Relaxed structures: P63mc MgTe(10-10) on C2/c Nb2O5(111)

3 cells of MgTe(10-10) on 2 of Nb2O5(111), with [0001] along [01-1]; the film is strained by +2.2% and −3.1% in the plane and +0.4% along its normal. The learned potential PET-MAD placed the film on the substrate, for up to three pairs of terminations. DFT then relaxed up to 6 Å on each side of the interface, with the rest of the substrate held and the rest of the film rigid, and the same atoms of each slab alone.

The interface (30 Mg, 48 Nb, 120 O and 30 Te atoms), relaxed in r2SCAN+rVV10:
228
Lattice="-0.3883 7.3682 0 -13.6664 0 0 0 0 51.84" pbc="T T F"
O -13.92 6.371 6.818
O -7.087 6.371 6.818
O -10.974 7.025 6.96
O -4.141 7.025 6.96
O -7.152 2.395 7.262
O -0.319 2.395 7.262
O -11.995 4.183 7.392
O -5.162 4.183 7.392
O -9.007 4.442 7.569
O -2.173 4.442 7.569
Nb -13.866 4.576 7.628
Nb -7.032 4.576 7.628
Nb -6.94 0.646 7.809
Nb -0.107 0.646 7.809
O -10.262 2.09 8.252
O -3.429 2.09 8.252
Nb -10.373 0.105 8.598
Nb -3.54 0.105 8.598
Nb -10.489 3.858 8.554
Nb -3.655 3.858 8.554
O -8.407 0.157 8.764
O -1.574 0.157 8.764
O -12.353 0.682 8.998
O -5.52 0.682 8.998
O -13.731 5.028 9.319
O -6.897 5.028 9.319
O -11.131 5.734 9.503
O -4.298 5.734 9.503
O -11.913 3.264 10.156
O -5.08 3.264 10.156
O -9.347 3.903 10.291
O -2.513 3.903 10.291
O -10.313 1.001 10.782
O -3.48 1.001 10.782
O -7.368 1.596 11.02
O -0.534 1.596 11.02
Nb -12.27 1.613 11.072
Nb -5.437 1.613 11.072
Nb -12.401 5.206 11.069
Nb -5.568 5.206 11.069
O -12.819 6.925 11.38
O -5.986 6.925 11.38
O -8.86 6.37 11.591
O -2.027 6.37 11.591
Nb -8.803 0.742 11.954
Nb -1.969 0.742 11.954
O -13.88 4.363 11.96
Nb -8.948 4.37 11.989
O -7.047 4.363 11.96
Nb -2.115 4.37 11.989
O -10.973 5.004 12.325
O -4.14 5.004 12.325
O -11.945 2.103 12.752
O -5.112 2.103 12.752
O -9.378 2.685 12.879
O -2.545 2.685 12.879
O -10.163 0.209 13.5
O -3.329 0.209 13.5
O -7.596 0.791 13.627
O -0.762 0.791 13.627
O -8.955 5.258 14.054
O -2.122 5.258 14.054
O -12.871 5.88 14.346
O -6.038 5.88 14.346
Nb -10.735 2.139 14.411
Nb -3.902 2.139 14.411
Nb -10.959 5.877 14.355
Nb -4.126 5.877 14.355
O -11.075 3.87 14.779
O -4.242 3.87 14.779
O -7.119 3.267 14.905
O -0.286 3.267 14.905
O -12.156 1.257 15.339
Nb -7.236 1.26 15.33
O -5.323 1.257 15.339
Nb -0.402 1.26 15.33
Nb -7.46 4.998 15.273
Nb -0.626 4.998 15.273
O -9.239 1.879 15.63
O -2.406 1.879 15.63
O -10.599 6.347 16.057
O -3.766 6.347 16.057
O -8.032 6.928 16.185
O -1.199 6.928 16.185
O -8.817 4.453 16.805
O -1.984 4.453 16.805
O -13.083 5.034 16.933
O -6.25 5.034 16.933
O -7.221 2.133 17.36
O -0.388 2.133 17.36
O -11.138 2.755 17.651
Nb -9.225 2.752 17.66
O -4.304 2.755 17.651
Nb -2.392 2.752 17.66
Nb -9.389 6.382 17.717
Nb -2.556 6.382 17.717
O -9.341 0.746 18.085
O -2.508 0.746 18.085
O -12.219 0.142 18.21
O -5.385 0.142 18.21
Nb -12.559 1.874 18.578
Nb -5.726 1.874 18.578
Nb -12.723 5.504 18.635
O -10.811 5.501 18.644
Nb -5.89 5.504 18.635
O -3.978 5.501 18.644
O -7.894 6.123 18.936
O -1.06 6.123 18.936
O -8.865 3.222 19.363
O -2.032 3.222 19.363
O -13.131 3.803 19.49
O -6.298 3.803 19.49
O -7.083 1.328 20.111
O -0.25 1.328 20.111
O -11.349 1.909 20.238
O -4.516 1.909 20.238
O -12.709 6.376 20.665
O -5.876 6.376 20.665
Nb -7.652 3.26 21.03
Nb -0.821 3.267 21.028
O -9.795 7.016 20.957
Nb -7.888 7.007 20.994
O -2.957 7.018 20.963
Nb -1.066 7.008 20.988
O -7.985 4.995 21.393
O -1.156 5.004 21.405
O -10.873 4.394 21.51
O -4.014 4.402 21.552
Nb -11.008 2.381 21.928
Nb -4.157 2.374 21.935
Nb -11.244 6.12 21.856
Nb -4.412 6.123 21.885
O -9.085 2.397 21.962
O -2.234 2.392 21.968
O -12.991 3.002 22.228
O -6.132 3 22.221
O -7.09 0.096 22.688
O -0.303 0.096 22.712
O -11.376 0.701 22.804
O -4.518 0.706 22.829
O -12.57 5.594 23.381
O -5.684 5.594 23.405
O -9.903 6.144 23.457
O -3.063 6.223 23.514
O -10.97 3.329 24.016
O -4.071 3.269 24.068
O -8.025 3.878 24.235
Nb -12.962 3.911 24.33
Nb -6.073 3.857 24.316
Nb -12.761 0.142 24.374
Nb -5.883 0.111 24.414
O -1.234 3.814 24.445
O -13.018 1.893 24.725
O -6.164 1.888 24.752
O -9.165 1.443 24.976
Nb -9.732 6.807 25.083
O -2.383 1.298 25.234
Nb -9.481 3.252 25.161
Nb -2.872 6.702 25.205
O -7.759 6.836 25.311
Nb -2.702 3.122 25.393
O -11.621 7.193 25.447
O -0.849 6.664 25.51
O -4.814 7.002 25.612
O -5.956 4.54 25.92
O -12.659 4.573 25.925
O -3.089 4.997 26.086
O -9.736 5.153 26.089
Mg -4.828 5.396 27.331
Mg -13.905 5.54 27.254
Te -4.557 2.563 27.779
Te -0.638 2.812 27.822
Te -9.421 2.525 27.935
Mg -9.567 5.265 28.086
Te -7.137 6.265 28.922
Te -2.605 6.396 28.901
Mg -6.89 1.653 28.962
Mg -11.979 1.791 28.954
Te -11.902 6.413 29.019
Mg -2.552 1.696 29.371
Mg -2.739 5.545 31.546
Te -11.683 2.678 31.593
Te -7.107 2.651 31.574
Mg -11.883 5.463 31.641
Mg -7.276 5.458 31.599
Te -2.562 2.787 31.856
Mg -9.382 1.766 32.961
Mg -4.827 1.766 32.961
Mg -0.271 1.766 32.961
Te -9.588 6.358 32.965
Te -5.032 6.358 32.965
Te -0.477 6.358 32.965
Te -9.393 2.674 35.595
Te -4.838 2.674 35.595
Te -0.282 2.674 35.595
Mg -9.577 5.45 35.599
Mg -5.022 5.45 35.599
Mg -0.466 5.45 35.599
Mg -11.66 1.766 36.919
Mg -7.105 1.766 36.919
Mg -2.549 1.766 36.919
Te -11.866 6.358 36.923
Te -7.31 6.358 36.923
Te -2.755 6.358 36.923
Te -11.671 2.674 39.553
Te -7.116 2.674 39.553
Te -2.56 2.674 39.553
Mg -11.855 5.45 39.557
Mg -7.3 5.45 39.557
Mg -2.744 5.45 39.557
Mg -9.387 1.721 40.815
Mg -4.831 1.721 40.815
Mg -0.276 1.721 40.815
Te -9.585 6.317 40.919
Te -5.03 6.317 40.919
Te -0.474 6.317 40.919
Te -9.402 2.61 43.472
Te -4.847 2.61 43.472
Te -0.291 2.61 43.472
Mg -9.612 5.457 43.635
Mg -5.057 5.457 43.635
Mg -0.501 5.457 43.635
Mg -11.671 1.237 44.179
Mg -7.115 1.237 44.179
Mg -2.56 1.237 44.179
Te -11.899 6.109 45.069
Te -7.343 6.109 45.069
Te -2.788 6.109 45.069

The strained slab of P63mc MgTe(10-10) alone (30 Mg and 30 Te atoms), relaxed in r2SCAN+rVV10:
60
Lattice="-0.3883 7.3682 0 -13.6664 0 0 0 0 30.72" pbc="T T F"
Te -9.426 2.408 6.55
Te -4.871 2.409 6.55
Te -0.316 2.409 6.55
Mg -9.586 4.904 7.441
Mg -5.03 4.904 7.441
Mg -0.475 4.904 7.441
Mg -11.695 1.754 7.983
Mg -7.14 1.753 7.982
Mg -2.584 1.754 7.983
Te -11.872 6.276 8.147
Te -7.317 6.274 8.147
Te -2.762 6.275 8.147
Te -11.666 2.613 10.702
Te -7.111 2.613 10.702
Te -2.555 2.613 10.702
Mg -11.857 5.384 10.803
Mg -7.302 5.384 10.804
Mg -2.746 5.384 10.804
Mg -9.381 1.748 12.062
Mg -4.825 1.748 12.062
Mg -0.27 1.748 12.062
Te -9.587 6.34 12.066
Te -5.031 6.34 12.066
Te -0.476 6.34 12.066
Te -9.392 2.655 14.696
Te -4.836 2.655 14.696
Te -0.281 2.655 14.696
Mg -9.576 5.432 14.7
Mg -5.021 5.432 14.7
Mg -0.465 5.432 14.7
Mg -11.659 1.748 16.02
Mg -7.103 1.748 16.02
Mg -2.548 1.748 16.02
Te -11.864 6.34 16.025
Te -7.309 6.34 16.025
Te -2.753 6.34 16.025
Te -11.67 2.655 18.655
Te -7.114 2.655 18.655
Te -2.559 2.655 18.655
Mg -11.854 5.432 18.659
Mg -7.298 5.432 18.659
Mg -2.743 5.432 18.659
Mg -9.385 1.702 19.916
Mg -4.83 1.702 19.916
Mg -0.274 1.702 19.916
Te -9.584 6.299 20.02
Te -5.028 6.299 20.02
Te -0.473 6.299 20.02
Te -9.401 2.591 22.573
Te -4.845 2.591 22.573
Te -0.29 2.591 22.573
Mg -9.611 5.439 22.736
Mg -5.056 5.439 22.736
Mg -0.5 5.439 22.736
Mg -11.67 1.219 23.28
Mg -7.114 1.219 23.28
Mg -2.559 1.219 23.28
Te -11.897 6.091 24.17
Te -7.342 6.091 24.17
Te -2.786 6.091 24.17
